Relaxed point defects in Cu2InGaTe2Se2 (C2)

Each is one defect in a periodic cell, named by the atoms that it adds and removes. Nearby atoms may have rearranged, and its site needn't be the most stable one. Unless it was free, the lattice is the bulk crystal's, which may come from another functional.

Cd in place of one In atom (CdCu12Ga6In5Se12Te12, charge -1), loosely relaxed in r2SCAN+rVV10:
48
Lattice="4.1806 -5.8718 8.353 4.1806 5.8718 8.353 -8.3229 0 8.346" pbc="T T T"
In 0.008 0.018 4.182
Ga 2.14 -2.747 6.24
Cu 2.089 3.199 6.267
Se 0.038 -1.426 6.383
In -4.171 0.028 8.339
Cu 0.015 -0.024 8.348
Te 1.939 1.654 8.283
Te 2.255 -4.231 8.404
Cd 4.172 -0.014 8.352
Te -1.919 1.637 8.407
Cu 4.177 5.831 8.355
Se 0.029 -1.423 10.32
Se 4.187 4.45 10.333
Ga -2.056 -2.75 10.428
Cu 2.113 -2.697 10.449
Ga 2.096 3.102 10.402
Cu -2.07 3.194 10.432
Se -4.12 -1.405 10.544
Se 4.192 -1.434 10.597
Se 0.029 4.459 10.557
Te 1.942 -4.238 12.479
Cu -4.15 -0.034 12.514
In 0.012 0.03 12.522
Cu 4.175 -0.038 12.538
Te 6.101 1.643 12.455
Te -2.225 1.655 12.468
Cu 0.01 5.835 12.522
Te -1.909 -4.238 12.571
Te -6.067 1.638 12.591
Te 2.26 1.646 12.578
Se -4.146 -1.434 14.456
Se 4.181 -1.417 14.51
Se 0.027 4.459 14.492
Cu -2.072 -2.685 14.595
Ga 2.102 -2.749 14.618
Ga -2.044 3.105 14.641
Cu 2.113 3.192 14.612
Se 0.025 -1.412 14.731
Se -4.124 4.459 14.72
Te -2.223 -4.218 16.642
Te 1.948 1.642 16.639
Cu -0.001 -0.022 16.701
In 4.193 0.026 16.707
Te -1.91 1.656 16.76
Se 0.015 -1.427 18.67
Ga -2.095 -2.745 18.808
Cu -2.025 3.201 18.778
In 0.02 0.023 20.867

One Se vacancy (Cu16Ga8In8Se15Te16), relaxed in r2SCAN+rVV10:
63
Lattice="-8.3484 0 -8.3554 4.1742 11.7436 4.1777 20.8455 23.4872 4.1871" pbc="T T T"
Se -4.206 4.454 -6.363
In -0.044 11.801 -4.217
Cu -0.022 5.8 -4.135
Te -1.926 7.507 -4.073
Te 2.214 13.399 -4.106
Te 6.391 19.256 -4.08
Cu 12.413 23.509 -4.104
Se 4.166 10.333 -2.23
Se 8.331 16.206 -2.205
Se 12.47 22.07 -2.177
Se -0.061 4.454 -2.132
Ga 2.103 9.003 -2.102
Ga 6.251 14.873 -2.09
Cu 2.081 14.952 -2.083
Ga 10.36 20.779 -2.067
Ga 14.551 26.618 -2.075
Se -0.026 10.279 -2.049
Se 4.171 16.211 -1.967
Cu 6.317 20.786 -2.04
Se 8.33 22.125 -2.047
Se 12.427 27.88 -1.996
Cu 0 12.037 -0.555
Te 10.246 25.122 -0.054
Te 2.219 7.507 0.04
In 4.213 11.766 -0.025
Cu 8.324 11.764 0.015
Te 1.987 13.42 -0.035
In 8.35 17.633 0.012
Te 6.085 19.227 -0.03
Cu 8.304 23.459 -0.038
In 12.477 23.488 0.049
Cu 12.448 29.285 -0.04
In 16.664 29.391 0.026
Te 14.386 30.997 -0.036
Te 6.406 13.441 0.086
Cu 12.574 17.674 0.061
Te 10.584 19.275 0.063
Te 14.708 25.165 0.109
Se 8.406 10.333 1.966
Se 12.51 16.191 1.968
Cu 2.72 8.749 2.137
Ga 6.369 8.981 2.116
Ga 10.444 14.833 2.069
Cu 6.234 14.974 2.124
Cu 10.409 20.783 2.112
Se 4.353 10.398 2.236
Se 8.361 16.187 2.214
Ga 18.725 26.569 2.194
Cu 14.622 26.723 2.16
Cu 18.693 32.499 2.164
Ga 14.775 21.077 2.342
Se 12.473 22.083 2.264
Se 16.706 28.003 2.267
In 16.415 23.025 3.71
Te 6.036 13.402 4.131
Te 14.482 25.103 4.12
Cu 8.333 17.568 4.185
In 12.513 17.638 4.164
Te 10.263 19.251 4.152
Te 18.648 24.895 4.186
In 20.753 29.433 4.227
Te 18.638 31.209 4.35
Cu 18.702 26.552 6.181
